Relaxed structures: YAl0.25In0.75O3/SrZrO3 on KTa0.75Nb0.25O3(001)

Each layer is strained to the substrate's lattice, and an alloy is one ordered cell. In a superlattice, the layers' middles were held while the interfaces relaxed.

Bulk YAl0.25In0.75O3, strained in its (001) plane, started from a⁻a⁻c⁺ tilts (YAl0.25In0.75O3), relaxed in r2SCAN:
{"group": "P-1", "cell": {"a": 5.645, "b": 5.645, "c": 7.826, "alpha": 90.11, "beta": 90.81, "gamma": 90.0}, "sites": [["Al", "1h", 0.5, 0.5, 0.5], ["In", "1a", 0, 0, 0], ["In", "1b", 0, 0, 0.5], ["In", "1e", 0.5, 0.5, 0], ["O", "2i", 0.0629, 0.8661, 0.7476], ["O", "2i", 0.1846, 0.3157, 0.9312], ["O", "2i", 0.2093, 0.3226, 0.5608], ["O", "2i", 0.3146, 0.8143, 0.0741], ["O", "2i", 0.3179, 0.7859, 0.4408], ["O", "2i", 0.4454, 0.3752, 0.2688], ["Y", "2i", 0.0624, 0.5142, 0.2602], ["Y", "2i", 0.4456, 0.0125, 0.7393]]}

Bulk YAl0.25In0.75O3, strained in its (001) plane, started from a⁻a⁻c⁻ tilts (YAl0.25In0.75O3), relaxed in r2SCAN:
{"group": "P-1", "cell": {"a": 5.645, "b": 5.645, "c": 8.029, "alpha": 90.08, "beta": 90.16, "gamma": 90.0}, "sites": [["Al", "1h", 0.5, 0.5, 0.5], ["In", "1a", 0, 0, 0], ["In", "1b", 0, 0, 0.5], ["In", "1e", 0.5, 0.5, 0], ["O", "2i", 0.1131, 0.9663, 0.2519], ["O", "2i", 0.1717, 0.6732, 0.9581], ["O", "2i", 0.2278, 0.3063, 0.5617], ["O", "2i", 0.2988, 0.1999, 0.9227], ["O", "2i", 0.3276, 0.7945, 0.546], ["O", "2i", 0.3887, 0.5205, 0.2709], ["Y", "2i", 0.0007, 0.4509, 0.767], ["Y", "2i", 0.4993, 0.9385, 0.2874]]}

Bulk SrZrO3, strained in its (001) plane, started from a⁻a⁻c⁺ tilts (SrZrO3), relaxed in r2SCAN:
{"group": "Pnma", "cell": {"a": 5.645, "b": 8.409, "c": 5.645}, "sites": [["O", "4c", 0.0141, 0.25, 0.058], ["O", "8d", 0.1957, 0.0306, 0.6957], ["Sr", "4c", 0.0275, 0.75, 0.4973], ["Zr", "4a", 0, 0, 0]]}

Bulk SrZrO3, strained in its (001) plane, started from a⁻a⁻c⁻ tilts (SrZrO3), relaxed in r2SCAN:
{"group": "C2/c", "cell": {"a": 10.161, "b": 5.645, "c": 5.645, "beta": 123.65}, "sites": [["O", "4e", 0, 0.266, 0.25], ["O", "8f", 0.2433, 0.0647, 0.1787], ["Sr", "4e", 0, 0.2537, 0.75], ["Zr", "4d", 0.25, 0.25, 0.5]]}

A superlattice of the two layers (3 Al, 10 In, 72 O, 11 Sr, 13 Y and 11 Zr atoms), relaxed in r2SCAN:
120
Lattice="5.645 0 0 0 5.645 0 -0.0476 0.3204 48.6921" pbc="T T T"
Zr 5.574 5.634 0.019
O 3.792 0.923 0.18
O 4.75 3.758 0.21
O 0.237 0.041 2.1
O 2.573 2.857 2.128
Sr 0.045 2.776 2.178
Sr 2.778 5.598 2.158
O 4.57 1.728 4.141
O 3.9 4.557 4.126
Zr 2.809 2.802 4.21
Zr 0.01 5.625 4.246
O 1.776 1.025 4.335
O 1.039 3.855 4.349
O 2.939 2.824 6.34
O 5.524 5.647 6.343
Sr 5.607 2.792 6.356
Sr 2.855 5.614 6.352
O 1.046 1.761 8.402
O 1.776 4.584 8.402
O 3.869 1.031 8.514
Zr 2.822 2.808 8.458
O 4.599 3.854 8.514
Zr 0 5.63 8.458
Sr 0.021 2.804 10.573
O 2.732 2.804 10.573
O 0.091 5.626 10.573
Sr 2.802 5.626 10.573
O 4.599 1.754 12.631
O 3.869 4.576 12.631
O 1.776 1.024 12.744
Zr 2.822 2.8 12.687
O 1.046 3.846 12.744
Zr 0 5.623 12.687
O 2.913 2.796 14.802
Sr 5.624 2.796 14.802
Sr 2.843 5.619 14.802
O 5.554 5.619 14.802
O 1.031 1.763 16.777
O 1.771 4.568 16.837
Zr 2.806 2.79 16.915
Zr 0.013 5.635 16.915
O 3.883 1.038 16.962
O 4.554 3.886 17.033
O 2.583 2.633 19.015
Sr 0.027 2.835 18.999
O 0.247 5.67 19.014
Sr 2.802 5.652 18.986
O 3.948 4.465 20.793
O 4.584 1.692 20.873
Zr 2.85 2.802 21.117
Zr 5.622 5.621 21.118
O 1.103 3.865 21.198
O 1.762 0.987 21.529
O 3.251 2.617 23.157
Sr 0.009 2.904 23.174
O 5.033 5.512 23.15
Y 2.852 0.365 23.418
O 1.204 1.624 24.74
O 1.883 4.605 24.789
In 0.059 5.576 25.223
In 2.821 2.816 25.316
O 3.907 1.01 25.681
O 4.63 3.848 25.815
O 0.76 0.352 27.228
Y 2.912 5.322 27.247
Y 5.598 2.512 27.289
O 2.129 3.156 27.369
O 3.84 1.23 28.627
O 4.445 3.884 28.682
In 0 5.68 29.148
Al 2.832 2.877 29.153
O 1.21 1.844 29.604
O 1.825 4.514 29.632
O 3.526 2.577 30.942
Y 2.728 0.423 31.023
Y 0.066 3.201 31.008
O 4.871 5.36 31.073
O 1.031 1.866 32.462
O 1.765 4.693 32.503
In 2.804 2.92 33.042
In -0.018 5.743 33.042
O 3.844 1.148 33.58
O 4.577 3.975 33.621
O 0.734 0.481 35.017
Y 5.552 2.642 35.082
O 2.096 3.258 35.145
Y 2.88 5.42 35.078
O 3.799 1.328 36.479
O 4.412 3.997 36.491
Al 2.797 2.976 36.954
In -0.026 5.799 36.954
O 1.182 1.955 37.417
O 1.795 4.624 37.43
Y 2.713 0.532 38.831
O 3.498 2.694 38.764
Y 0.042 3.31 38.827
O 4.86 5.471 38.892
O 1.026 1.969 40.272
O 1.742 4.794 40.315
In 2.783 3.033 40.874
In -0.027 5.856 40.869
O 3.838 1.268 41.412
O 4.555 4.096 41.456
O 0.741 0.606 42.835
Y 5.518 2.756 42.921
Y 2.887 5.536 42.915
O 2.07 3.378 42.982
O 3.803 1.448 44.301
O 4.397 4.127 44.318
Al 2.766 3.096 44.786
In -0.008 5.904 44.765
O 1.173 2.06 45.279
O 1.786 4.738 45.282
O 3.459 2.835 46.553
Y 2.716 0.659 46.692
Y 0.011 3.414 46.707
O 4.91 5.63 46.71
O 1.037 1.966 48.173
O 1.635 4.865 48.19
In 2.824 3.168 48.652
